Relaxed structures from a DFT study of interstitial Cl in amorphous In-Ga oxide (In:Ga = 1:5)

They can include metastable forms and reference structures, such as a clean host or a free molecule. Learned potentials proposed many of the starting structures, and made any amorphous part.

A periodic cell (ClGa60In12O108, charge -1), relaxed in r2SCAN:
181
Lattice="12.9709 0 0 0 12.9709 0 0 0 12.9709" pbc="T T T"
O 5.848 1.724 0.047
O 5.815 10.936 0.033
O 8.418 0.231 0.053
O 7.452 8.227 0.118
Ga 6.544 12.786 0.162
Ga 3.989 1.228 0.318
Ga 0.245 3.048 0.328
O 6.281 5.272 0.341
O 12.854 6.198 0.287
O 2.407 7.545 0.337
Ga 11.885 7.758 0.304
O 12.819 9.345 0.324
O 9.189 10.597 0.274
Ga 4.697 6.255 0.442
Ga 9.086 1.94 0.527
O 10.277 5.423 0.607
O 0.114 11.837 0.565
O 2.938 12.796 0.671
Ga 1.208 0.314 0.772
O 1.686 4.182 0.766
O 8.003 3.339 1.009
In 5.937 3.376 1.455
O 11.956 3.645 1.536
Ga 5.043 10.933 1.698
O 0.454 1.63 1.805
O 5.563 12.722 1.839
O 3.857 2.267 1.875
Ga 11.906 5.495 1.864
O 4.896 7.434 1.901
Ga 0.074 10.469 1.933
O 9.947 1.731 2.148
O 4.384 4.835 2.115
In 8.928 4.867 2.09
O 11.39 7.512 2.09
Ga 9.576 10.664 2.051
Ga 2.795 3.754 2.208
In 6.975 8.153 2.248
In 2.848 8.214 2.302
O 3.455 10.25 2.349
O 8.583 6.87 2.403
Ga 11.789 2.092 2.601
O 6.483 10.164 2.633
O 11.335 10.739 2.627
O 0.967 9.039 2.825
O 8.708 12.033 3.026
O 0.361 5.998 3.053
O 1 11.696 3.098
O 6.276 2.36 3.238
O 9.122 9.339 3.243
O 10.633 5.294 3.425
In 4.88 0.871 3.492
Ga 4.785 6.141 3.511
Ga 9.921 7.559 3.519
O 11.47 0.437 3.552
Ga 9.634 0.557 3.637
Ga 12.838 7.729 3.575
O 3.019 6.671 3.674
Ga 2.565 11.018 3.834
O 2.089 3.905 3.93
O 7.869 4.46 3.921
Ga 7.264 11.196 3.949
O 6.385 7 3.982
Ga 0.073 12.835 4.228
O 12.081 2.887 4.283
O 3.548 12.463 4.355
O 1.276 1.192 4.517
Ga 1.587 5.713 4.513
O 11.382 8.289 4.538
Ga 7.31 2.884 4.621
In 10.845 10.28 4.643
O 6.295 12.597 4.727
O 8.772 1.72 4.786
Cl 4.701 9.069 4.755
Ga 11.304 4.424 4.869
Ga 7.555 5.985 4.921
O 3.898 2.067 4.978
Ga 0.826 2.906 5.058
O 5.025 5.121 5.097
O 9.128 6.956 5.197
O 0.876 7.323 5.18
O 2.1 10.32 5.518
O 7.661 10.293 5.493
O 12.269 11.702 5.516
Ga 3.852 3.772 5.554
Ga 2.814 0.683 5.66
O 0.019 4.808 5.65
O 9.582 12.425 5.737
O 2.58 5.15 6.158
O 6.756 2.232 6.304
Ga 8.189 0.88 6.369
O 10.383 4.24 6.518
Ga 5.694 12.245 6.459
O 7.768 5.369 6.649
Ga 1.326 8.239 6.649
In 6.445 9.049 6.618
O 10.198 9.86 6.553
O 1.562 12.789 6.683
O 1.573 2.61 6.789
Ga 9.548 6.042 6.853
In 4.143 6.378 6.893
O 12.907 9.405 6.93
Ga 3.418 10.038 6.867
Ga 0.768 11.119 6.858
Ga 11.096 12.619 6.865
O 4.238 0.249 7.008
O 11.665 1.446 6.993
O 11.282 6.777 7.024
Ga 8.713 11.008 6.958
O 3.114 8.209 7.08
O 5.116 10.617 7.144
Ga 12.776 5.729 7.254
Ga 11.29 8.598 7.308
O 7.338 12.49 7.332
O 4.389 3.696 7.391
O 5.886 7.297 7.497
Ga 10.503 2.725 7.613
O 9.038 1.563 7.883
Ga 5.908 2.799 7.881
In 0.578 1.077 8.007
O 0.84 7.057 8.047
O 7.826 9.757 8.062
O 2.12 10.502 8.12
O 12.494 12.028 8.071
In 2.326 4.042 8.159
O 9.885 11.922 8.301
O 0.099 4.51 8.594
In 7.145 6.027 8.577
O 9.13 6.682 8.626
Ga 3.943 0.26 8.838
O 7.136 3.895 8.796
O 3.35 5.817 8.81
O 5.276 1.557 9.157
O 11.073 8.824 9.153
O 2.305 0.934 9.263
Ga 8.895 0.263 9.385
O 10.355 3.15 9.433
Ga 2.066 6.944 9.448
In 11.514 10.885 9.466
Ga 8.518 3.214 9.831
Ga 7.688 10.109 9.808
O 3.925 11.639 9.761
O 12.887 1.764 9.854
Ga 2.368 10.477 9.977
Ga 10.12 7.472 10.086
O 2.26 3.612 10.2
O 2.55 8.516 10.207
O 7.807 1.595 10.348
Ga 12.701 5.061 10.328
O 6.044 9.7 10.547
O 0.578 10.785 10.49
O 8.31 11.705 10.466
O 10.324 0.43 10.646
O 11.011 5.834 10.587
O 6.632 6.473 10.567
Ga 1.686 1.873 10.726
O 8.537 8.665 10.67
Ga 11.316 2.052 10.759
Ga 5.984 1.682 10.912
O 1.135 6.143 10.877
O 5.607 3.62 11.058
O 8.564 4.475 11.2
Ga 3.764 3.833 11.262
Ga 4.939 11.117 11.297
O 5.734 12.852 11.408
Ga 6.464 8.114 11.48
O 11.02 10.994 11.467
O 12.316 3.794 11.639
Ga 6.835 4.946 11.6
O 3.456 2.039 11.73
O 3.259 10.342 11.809
Ga 3.217 8.527 11.936
Ga 9.517 12.072 11.881
Ga 10.389 4.581 11.983
O 10.554 8.009 12.044
Ga 12.747 10.747 12.11
O 10.233 2.623 12.229
O 4.827 7.715 12.193
O 0.8 1.53 12.311
O 3.497 5.325 12.292
Ga 9.04 8.909 12.478
Ga 1.647 5.881 12.719

A periodic cell (ClGa60In12O108, charge -1), relaxed in HSE06:
181
Lattice="12.9709 0 0 0 12.9709 0 0 0 12.9709" pbc="T T T"
O 5.807 10.957 0.044
O 8.408 0.242 0.053
O 5.838 1.733 0.057
O 7.445 8.236 0.109
Ga 6.533 12.802 0.172
Ga 3.979 1.248 0.316
Ga 0.245 3.051 0.33
O 6.268 5.246 0.319
O 12.853 6.206 0.293
O 2.411 7.546 0.325
Ga 11.872 7.756 0.309
O 12.79 9.349 0.327
O 9.212 10.595 0.287
Ga 4.695 6.239 0.428
Ga 9.092 1.949 0.531
O 10.277 5.413 0.612
O 0.138 11.826 0.565
O 2.934 12.813 0.657
Ga 1.205 0.319 0.752
O 1.682 4.186 0.771
O 8.015 3.335 1.063
In 5.945 3.369 1.46
O 11.96 3.64 1.537
Ga 5.066 10.931 1.719
O 0.446 1.62 1.793
O 3.849 2.266 1.878
Ga 11.904 5.489 1.865
O 4.887 7.426 1.875
Ga 0.076 10.467 1.935
O 5.572 12.721 1.857
O 9.975 1.692 2.126
O 4.396 4.82 2.111
In 8.931 4.892 2.1
O 11.388 7.507 2.092
Ga 9.595 10.67 2.064
Ga 2.799 3.756 2.207
In 6.95 8.128 2.224
In 2.852 8.212 2.286
O 8.595 6.899 2.388
O 3.488 10.235 2.384
Ga 11.8 2.091 2.607
O 6.497 10.137 2.645
O 11.349 10.759 2.64
O 0.973 9.026 2.796
O 8.711 12.027 3.035
O 0.348 5.991 3.06
O 0.999 11.678 3.117
O 6.246 2.379 3.256
O 9.168 9.367 3.282
O 10.634 5.277 3.417
In 4.879 0.874 3.498
Ga 4.774 6.124 3.503
Ga 9.928 7.579 3.517
O 11.473 0.456 3.587
Ga 9.639 0.552 3.623
O 3.011 6.656 3.632
Ga 12.848 7.726 3.563
Ga 2.573 11.02 3.837
O 2.083 3.906 3.924
O 7.892 4.448 3.931
O 6.395 6.943 3.922
Ga 7.277 11.176 3.96
Ga 0.073 12.824 4.235
O 12.098 2.899 4.282
O 3.544 12.473 4.347
O 1.271 1.183 4.529
Ga 1.587 5.712 4.507
O 11.402 8.288 4.53
Ga 7.318 2.876 4.617
In 10.866 10.267 4.649
O 6.279 12.57 4.717
O 8.757 1.694 4.77
Cl 4.726 8.986 4.786
Ga 11.316 4.43 4.866
Ga 7.568 5.981 4.908
O 3.885 2.07 4.986
Ga 0.839 2.903 5.054
O 5.006 5.138 5.109
O 9.14 6.945 5.178
O 0.905 7.337 5.158
O 2.118 10.328 5.52
O 7.652 10.285 5.511
O 12.267 11.699 5.526
Ga 3.859 3.774 5.566
Ga 2.814 0.674 5.658
O 0.016 4.831 5.652
O 9.579 12.425 5.761
O 2.584 5.149 6.152
O 6.77 2.239 6.306
Ga 8.197 0.874 6.37
O 10.393 4.244 6.517
Ga 5.695 12.241 6.453
O 7.777 5.396 6.645
Ga 1.321 8.234 6.641
O 10.205 9.86 6.552
In 6.438 9.059 6.654
O 1.558 12.795 6.689
O 1.546 2.626 6.798
Ga 9.553 6.053 6.846
In 4.134 6.393 6.889
O 12.915 9.407 6.928
Ga 3.412 10.033 6.874
Ga 0.773 11.122 6.869
Ga 11.097 12.613 6.874
O 4.234 0.234 7.007
O 11.662 1.438 7.012
O 11.278 6.792 7.031
Ga 8.719 11.008 6.957
O 3.102 8.21 7.084
O 5.105 10.616 7.13
Ga 12.763 5.732 7.256
Ga 11.298 8.61 7.32
O 7.333 12.49 7.319
O 4.383 3.686 7.395
O 5.885 7.291 7.498
Ga 10.502 2.726 7.609
O 9.043 1.56 7.88
Ga 5.908 2.8 7.88
In 0.575 1.08 8.008
O 0.83 7.061 8.038
In 2.32 4.052 8.146
O 7.821 9.775 8.074
O 2.123 10.508 8.126
O 12.493 12.021 8.078
O 9.89 11.919 8.314
O 0.096 4.532 8.602
In 7.155 6.035 8.567
O 9.13 6.692 8.623
Ga 3.931 0.257 8.835
O 7.136 3.905 8.786
O 3.328 5.825 8.788
O 5.269 1.551 9.148
O 11.076 8.836 9.161
O 2.295 0.924 9.266
Ga 8.907 0.267 9.386
O 10.344 3.15 9.425
Ga 2.048 6.943 9.441
In 11.521 10.889 9.475
O 12.881 1.768 9.85
Ga 8.511 3.216 9.825
Ga 7.693 10.12 9.819
O 3.92 11.644 9.771
Ga 2.365 10.473 9.982
Ga 10.116 7.482 10.088
O 2.274 3.603 10.173
O 2.54 8.508 10.204
O 7.797 1.598 10.326
Ga 12.686 5.068 10.333
O 0.577 10.773 10.502
O 8.313 11.715 10.47
O 10.998 5.84 10.594
O 6.649 6.475 10.556
O 6.055 9.71 10.563
O 10.312 0.45 10.656
Ga 1.679 1.88 10.716
O 8.543 8.678 10.673
Ga 11.31 2.065 10.753
Ga 5.982 1.677 10.896
O 1.13 6.135 10.876
O 5.599 3.612 11.04
O 8.55 4.46 11.204
Ga 3.758 3.831 11.253
Ga 4.937 11.123 11.304
O 5.722 12.865 11.422
Ga 6.464 8.11 11.473
O 11.025 11.028 11.464
O 12.307 3.796 11.636
Ga 6.822 4.941 11.578
O 3.441 2.054 11.735
O 3.27 10.323 11.799
Ga 3.224 8.512 11.92
Ga 9.511 12.086 11.884
Ga 10.378 4.582 11.984
O 10.542 8.011 12.052
Ga 12.74 10.745 12.116
O 10.224 2.634 12.225
O 4.826 7.688 12.165
O 0.797 1.543 12.304
O 3.487 5.312 12.293
Ga 9.034 8.917 12.481
Ga 1.641 5.884 12.72
